Relaxed structures from a DFT study of CCC adsorbed on Ni/Si-terminated NiSi(111)

They can include metastable forms and reference structures, such as a clean host or a free molecule. Learned potentials proposed many of the starting structures, and made any amorphous part.

A slab (C3Ni42Si48), relaxed in rev-vdW-DF2 with the first 51 atoms held:
93
Lattice="12.2077 0 0 -3.6401 9.4845 0 0 0 22.5" pbc="T T F"
Si 10.925 0.632 6
Si 5.643 3.794 6
Si 0.36 6.955 6
Ni 10.224 2.833 6.214
Ni 4.942 5.995 6.214
Ni -0.341 9.156 6.214
Si 5.426 0.475 6.349
Si 0.144 3.637 6.349
Si 7.069 6.798 6.349
Si 1.746 1.488 6.425
Si 8.671 4.65 6.425
Si 3.389 7.811 6.425
Ni 3.874 2.291 6.56
Ni -1.409 5.453 6.56
Ni 5.516 8.614 6.56
Si 8.455 1.331 6.774
Si 3.172 4.492 6.774
Si -2.11 7.654 6.774
Ni 6.365 2.25 7.511
Ni 1.083 5.412 7.511
Ni 8.008 8.573 7.511
Ni -0.119 1.743 7.78
Ni 6.806 4.905 7.78
Ni 1.523 8.066 7.78
Si 9.998 2.662 8.517
Si 4.716 5.824 8.517
Si -0.567 8.985 8.517
Ni 2.372 1.702 8.731
Ni 9.297 4.863 8.731
Ni 4.015 8.025 8.731
Si 6.102 0.357 8.942
Si 4.499 2.505 8.866
Si 0.82 3.518 8.942
Si -0.783 5.667 8.866
Si 7.745 6.68 8.942
Si 6.142 8.828 8.866
Ni 8.229 1.16 9.077
Ni 2.947 4.321 9.077
Ni -2.336 7.483 9.077
Si 0.603 0.2 9.291
Si 7.528 3.361 9.291
Si 2.246 6.522 9.291
Ni 10.721 1.119 10.028
Ni 5.438 4.28 10.028
Ni 0.156 7.441 10.028
Ni 4.236 0.612 10.297
Ni -1.046 3.773 10.297
Ni 5.879 6.934 10.297
Si 2.147 1.531 11.033
Si 9.072 4.692 11.033
Si 3.789 7.854 11.033
Ni 8.349 6.892 11.219
Ni 6.724 0.567 11.272
Ni 1.432 3.729 11.251
Si 8.875 1.359 11.425
Si 5.203 2.384 11.417
Si 3.585 4.538 11.401
Si -1.728 7.696 11.386
Si -0.143 5.55 11.483
Si 6.811 8.697 11.488
Ni 0.376 0.034 11.612
Ni 7.337 3.178 11.589
Ni 2.018 6.304 11.555
Si -0.318 2.239 11.805
Si 6.594 5.392 11.798
Si 1.334 8.531 11.81
Ni -0.755 9.435 12.477
Ni 9.818 3.172 12.559
Ni 3.331 2.579 12.7
Ni 4.4 6.272 12.719
Ni -2.05 5.847 12.825
Ni 4.931 8.945 12.858
Ni 5.808 2.485 13.626
Si 1.124 3.866 13.612
Si 8.127 6.617 13.607
Si 6.547 0.262 13.661
Ni 0.359 5.957 13.716
Ni 7.3 8.879 13.735
Si 2.498 6.789 13.852
Si 9.55 1.302 14.033
Si 7.912 3.243 13.957
Si 4.337 4.268 14.036
Ni 6.437 5.032 14.001
Ni 1.002 8.404 14.042
Si -2.76 9.341 14.024
Ni -0.412 2.119 14.052
Si -1.135 7.654 14.059
Si 4.165 1.072 14.333
Si -1.222 4.282 14.32
Si 5.815 7.255 14.316
C 2.716 3.493 14.499
C 1.303 1.506 14.655
C 2.587 2.093 14.772

A slab (C3Ni42Si48), relaxed in rev-vdW-DF2 with the first 51 atoms held:
93
Lattice="12.2077 0 0 -3.6401 9.4845 0 0 0 22.5" pbc="T T F"
Si 10.925 0.632 6
Si 5.643 3.794 6
Si 0.36 6.955 6
Ni 10.224 2.833 6.214
Ni 4.942 5.995 6.214
Ni -0.341 9.156 6.214
Si 5.426 0.475 6.349
Si 0.144 3.637 6.349
Si 7.069 6.798 6.349
Si 1.746 1.488 6.425
Si 8.671 4.65 6.425
Si 3.389 7.811 6.425
Ni 3.874 2.291 6.56
Ni -1.409 5.453 6.56
Ni 5.516 8.614 6.56
Si 8.455 1.331 6.774
Si 3.172 4.492 6.774
Si -2.11 7.654 6.774
Ni 6.365 2.25 7.511
Ni 1.083 5.412 7.511
Ni 8.008 8.573 7.511
Ni -0.119 1.743 7.78
Ni 6.806 4.905 7.78
Ni 1.523 8.066 7.78
Si 9.998 2.662 8.517
Si 4.716 5.824 8.517
Si -0.567 8.985 8.517
Ni 2.372 1.702 8.731
Ni 9.297 4.863 8.731
Ni 4.015 8.025 8.731
Si 6.102 0.357 8.942
Si 4.499 2.505 8.866
Si 0.82 3.518 8.942
Si -0.783 5.667 8.866
Si 7.745 6.68 8.942
Si 6.142 8.828 8.866
Ni 8.229 1.16 9.077
Ni 2.947 4.321 9.077
Ni -2.336 7.483 9.077
Si 0.603 0.2 9.291
Si 7.528 3.361 9.291
Si 2.246 6.522 9.291
Ni 10.721 1.119 10.028
Ni 5.438 4.28 10.028
Ni 0.156 7.441 10.028
Ni 4.236 0.612 10.297
Ni -1.046 3.773 10.297
Ni 5.879 6.934 10.297
Si 2.147 1.531 11.033
Si 9.072 4.692 11.033
Si 3.789 7.854 11.033
Ni 6.723 0.543 11.219
Ni 8.389 6.876 11.209
Ni 1.425 3.707 11.29
Si 8.864 1.325 11.428
Si 3.547 4.516 11.422
Si -1.696 7.67 11.415
Si 5.182 2.373 11.471
Si -0.091 5.54 11.517
Si 6.799 8.669 11.518
Ni 7.322 3.161 11.589
Ni 2.033 6.357 11.605
Ni -3.273 9.48 11.574
Si -0.345 2.208 11.754
Si 6.65 5.387 11.772
Si 1.285 8.566 11.777
Ni 4.535 6.283 12.48
Ni -0.826 9.48 12.545
Ni 9.754 3.124 12.601
Ni 3.314 2.631 12.836
Ni -1.989 5.809 12.889
Ni 4.858 8.886 12.893
Si 6.5 0.389 13.592
Si 8.169 6.609 13.604
Ni 5.687 2.569 13.731
Si 1.31 2.765 13.739
Ni 0.418 5.97 13.772
Ni 7.283 8.79 13.751
Ni 11.534 1.731 13.896
Si 2.782 6.931 13.865
Si 0.844 0.009 13.954
Si 9.357 1.189 14.05
Si 7.818 3.174 13.996
Ni 6.449 5.015 13.964
Ni 1.068 8.373 13.971
Si 4.273 4.411 14.076
Si -1.125 7.661 14.083
Si -1.039 4.097 14.201
Si 4.121 1.024 14.308
Si 5.816 7.171 14.305
C 0.705 4.236 14.833
C 3.016 5.436 15.032
C 1.717 5.109 15.051
